Relaxed surfaces of CuB3SeS3 (C2/m)

Miller indices refer to the conventional cell with roughly a = 16.3 Å, b = 3.1 Å, c = 9.4 Å, beta = 91.7°. A slab's termination, or an adsorbate's site, needn't be the most stable one. Unless it was free, the lattice is the bulk crystal's, which may come from another functional.

A (001) slab (12 B, 4 Cu, 12 S and 4 Se atoms), relaxed in r2SCAN with the first 15 atoms held:
32
Lattice="3.1577 0 0 -1.5788 8.1289 0 0 0 31.4809" pbc="T T F"
S 0 6.491 11.743
B 1.579 7.698 11.741
B 0 0.431 13.225
S 1.579 1.637 13.223
Cu 0 5.584 13.822
Se 1.579 7.284 14.761
B 1.579 2.626 14.895
S 0 3.74 15.032
B 0 0.331 16.449
S 1.579 1.512 16.468
S 0 6.345 17.877
B 1.579 7.525 17.896
S 1.579 4.116 19.313
B 0 5.23 19.45
Se 0 0.573 19.584
S 1.579 1.422 6.454
B 0 0.744 7.207
S 0 6.637 8.485
B 1.579 7.81 8.521
S 1.579 4.395 9.918
B 0 5.513 10.054
Se 0 0.857 10.217
Cu 1.579 2.559 11.146
Cu 1.579 2.232 20.413
S 0 6.219 21.152
B 1.579 7.422 21.151
S 1.579 1.411 22.505
B 0 0.187 22.632
Cu 0 5.668 23.541
B 1.579 2.78 23.727
S 0 3.523 24.327
Se 1.579 7.27 24.36

A (101) slab (18 B, 6 Cu, 18 S and 6 Se atoms), relaxed in r2SCAN:
48
Lattice="3.1577 0 0 0 19.0054 0 0 0 25.2918" pbc="T T F"
Se 0 6.815 6.931
S 1.579 3.938 7.086
B 0 4.902 7.778
S 0 16.23 8.166
B 0 18.066 8.307
S 1.579 18.989 8.32
Cu 1.579 7.808 8.384
S 0 12.765 8.428
Cu 1.579 2.197 8.508
S 1.579 10.07 8.534
B 1.579 15.357 8.554
B 1.579 13.763 9.061
B 0 10.969 9.195
B 0 4.999 9.487
S 1.579 6.006 10.117
Se 0 3.088 10.215
S 0 10.926 11.152
Se 1.579 13.839 11.151
B 1.579 11.933 11.792
B 1.579 5.975 12.045
B 0 3.213 12.282
S 1.579 0.64 12.404
Cu 0 9.062 12.443
S 0 17.002 12.54
S 0 6.868 12.751
Cu 0 14.809 12.849
S 1.579 4.225 12.888
B 0 1.652 13.01
B 1.579 17.896 13.247
B 1.579 11.937 13.5
Se 1.579 10.032 14.14
S 0 12.945 14.14
Se 0 1.777 15.077
S 1.579 17.864 15.174
B 0 18.871 15.805
B 0 12.902 16.096
B 1.579 10.108 16.231
B 1.579 8.514 16.738
Cu 1.579 2.668 16.784
S 1.579 13.801 16.758
S 0 11.105 16.864
Cu 1.579 16.062 16.908
S 1.579 4.882 16.972
B 0 5.804 16.985
S 0 7.64 17.125
B 0 18.968 17.514
S 1.579 0.927 18.206
Se 0 17.056 18.361

A (101) slab (18 B, 6 Cu, 18 S and 6 Se atoms), relaxed in r2SCAN:
48
Lattice="3.1577 0 0 0 19.0054 0 0 0 25.2918" pbc="T T F"
Se 0 6.831 6.942
S 1.579 3.953 7.09
B 0 4.917 7.782
S 1.579 0.01 8.3
S 0 16.26 8.292
B 0 18.093 8.326
Cu 1.579 7.817 8.405
S 0 12.779 8.435
Cu 1.579 2.216 8.519
S 1.579 10.079 8.529
B 1.579 15.375 8.596
B 1.579 13.768 9.09
B 0 10.977 9.192
B 0 5.006 9.492
S 1.579 6.014 10.123
Se 0 3.098 10.218
S 0 10.931 11.148
Se 1.579 13.841 11.161
B 1.579 11.938 11.791
B 1.579 5.975 12.049
B 0 3.213 12.281
S 1.579 0.641 12.4
Cu 0 9.057 12.416
S 0 17.002 12.534
S 0 6.869 12.758
S 1.579 4.225 12.892
Cu 0 14.814 12.876
B 0 1.652 13.011
B 1.579 17.896 13.243
B 1.579 11.932 13.501
Se 1.579 10.03 14.13
S 0 12.939 14.144
Se 0 1.768 15.074
S 1.579 17.857 15.169
B 0 18.865 15.8
B 0 12.894 16.1
B 1.579 10.103 16.202
B 1.579 8.495 16.696
Cu 1.579 2.649 16.773
S 1.579 13.791 16.763
S 0 11.092 16.857
Cu 1.579 16.054 16.887
S 1.579 4.855 16.991
B 0 5.778 16.966
S 0 7.61 16.999
B 0 18.954 17.509
S 1.579 0.912 18.202
Se 0 17.039 18.35

A (110) slab (24 B, 8 Cu, 24 S and 8 Se atoms), relaxed in r2SCAN with the first 24 atoms held:
64
Lattice="8.2808 0 0 -0.2674 9.3789 0 0 0 25.9182" pbc="T T F"
S 3.74 6.817 10.682
Se 6.849 2.262 11.261
B 7.086 5.397 11.324
B 6.989 8.62 11.323
B 8.101 0.724 11.495
B 8.004 3.948 11.494
Se -0.04 7.083 11.558
S 3.069 2.528 12.136
B 4.532 6.944 12.445
Cu 4.879 1.316 12.481
S 5.626 5.37 12.649
S 5.503 8.615 12.643
S 0.704 0.713 13.275
S 0.581 3.958 13.269
Cu 1.328 8.011 13.437
B 1.675 2.383 13.473
S 3.138 6.8 13.782
Se 6.247 2.245 14.36
B 6.484 5.379 14.424
B 6.387 8.603 14.423
B 7.499 0.707 14.595
B 7.402 3.931 14.594
Se 7.639 7.066 14.657
S 2.467 2.511 15.236
S 1.968 0.758 7.121
S 1.746 3.948 7.103
Se 0.011 6.987 7.508
S 4.354 6.905 7.636
B 2.513 2.435 7.704
Cu 3.03 8.564 7.731
Se 7.432 2.218 7.804
B 0.418 0.701 8.317
B 0.288 3.911 8.371
B 7.668 5.376 8.441
B 7.627 8.569 8.43
S 3.699 2.565 9.134
Cu 5.647 1.483 9.27
B 5.074 6.96 9.305
S 6.198 5.387 9.575
S 6.113 8.617 9.562
S 1.258 0.755 10.181
S 1.136 3.954 10.176
B 2.271 2.41 10.42
Cu 2.09 8.229 10.382
Cu 4.118 1.098 15.536
B 3.936 6.917 15.498
S 5.071 5.373 15.742
S 4.949 8.573 15.737
S 0.009 3.941 16.344
S 0.094 0.71 16.356
B 1.133 2.367 16.614
Cu 0.56 7.844 16.648
S 2.508 6.762 16.785
B 6.861 0.759 17.488
B 6.82 3.952 17.478
B 5.92 5.417 17.548
B 5.789 8.626 17.601
Se 7.056 7.109 18.115
Cu 3.177 0.764 18.187
B 3.694 6.892 18.214
S 1.853 2.422 18.282
Se 6.196 2.341 18.41
S 4.461 5.38 18.815
S 4.239 8.57 18.797

A (100) slab (12 B, 4 Cu, 12 S and 4 Se atoms), relaxed in r2SCAN with the first 13 atoms held:
32
Lattice="3.1577 0 0 0 9.3827 0 0 0 29.5442" pbc="T T F"
B 0 6.812 11.423
S 1.579 6.707 12.541
S 0 2.439 13.041
B 1.579 2.334 14.159
Cu 1.579 7.97 14.349
S 1.579 0.692 15.195
S 1.579 3.94 15.227
Se 0 7.081 16.075
B 0 0.729 16.402
B 0 3.954 16.407
B 0 5.428 17.3
B 0 8.654 17.306
Se 0 2.302 17.632
S 0 0.546 7.097
S 0 3.639 7.154
Se 1.579 6.799 7.914
B 1.579 0.475 8.191
B 1.579 3.778 8.235
B 1.579 8.41 9.142
B 1.579 5.209 9.205
Se 1.579 2.053 9.561
S 0 5.198 10.381
S 0 8.437 10.358
Cu 0 1.214 11.173
S 1.579 5.431 18.495
S 1.579 8.671 18.48
B 1.579 7.042 19.536
Cu 1.579 1.356 19.621
S 0 7.086 20.683
Cu 0 9.302 21.11
B 0 1.862 21.321
S 1.579 2.927 21.417

A (001) slab (24 B, 8 Cu, 24 S and 8 Se atoms), relaxed in r2SCAN:
64
Lattice="3.1577 0 0 0 16.2577 0 0 0 34.345" pbc="T T F"
S 0 9.092 6.219
B 1.579 8.476 7.031
S 0 6.351 8.448
B 1.579 7.526 8.429
S 0 12.665 9.766
Se 1.579 8.903 9.981
Se 0 0.443 10.069
S 1.579 4.237 10.12
B 0 5.351 10.086
Cu 1.579 2.099 10.81
B 1.579 12.941 10.788
Cu 0 11.36 11.529
B 1.579 7.734 11.614
S 0 6.511 11.668
B 0 15.651 11.808
S 1.579 14.432 11.975
B 1.579 8.628 13.093
B 0 0.361 13.243
S 1.579 1.554 13.188
S 0 9.85 13.173
Cu 0 5.588 13.726
Cu 1.579 13.742 14.112
Se 1.579 7.31 14.625
B 1.579 2.607 14.819
S 0 3.728 14.909
B 0 10.725 14.931
Se 0 15.449 14.885
S 1.579 11.821 15.158
B 1.579 8.375 16.373
S 0 9.548 16.442
B 0 0.434 16.535
S 1.579 1.606 16.487
B 1.579 7.422 17.81
S 0 6.25 17.858
S 1.579 14.566 17.903
B 0 15.739 17.972
S 0 12.293 19.187
S 1.579 4.129 19.436
B 1.579 13.389 19.414
B 0 5.249 19.526
Se 1.579 8.665 19.46
Se 0 0.546 19.72
Cu 0 10.373 20.233
Cu 1.579 2.268 20.619
B 1.579 7.495 21.102
S 0 6.303 21.157
S 1.579 14.264 21.172
B 0 15.486 21.252
S 0 9.682 22.37
B 1.579 8.463 22.537
B 0 0.122 22.731
S 1.579 1.345 22.677
Cu 1.579 12.755 22.816
Cu 0 5.757 23.535
B 0 11.173 23.557
S 0 3.62 24.225
B 1.579 2.506 24.259
Se 1.579 7.414 24.276
Se 0 15.211 24.364
S 1.579 11.449 24.579
B 0 0.33 25.916
S 1.579 1.505 25.897
B 0 15.638 27.314
S 1.579 15.022 28.126
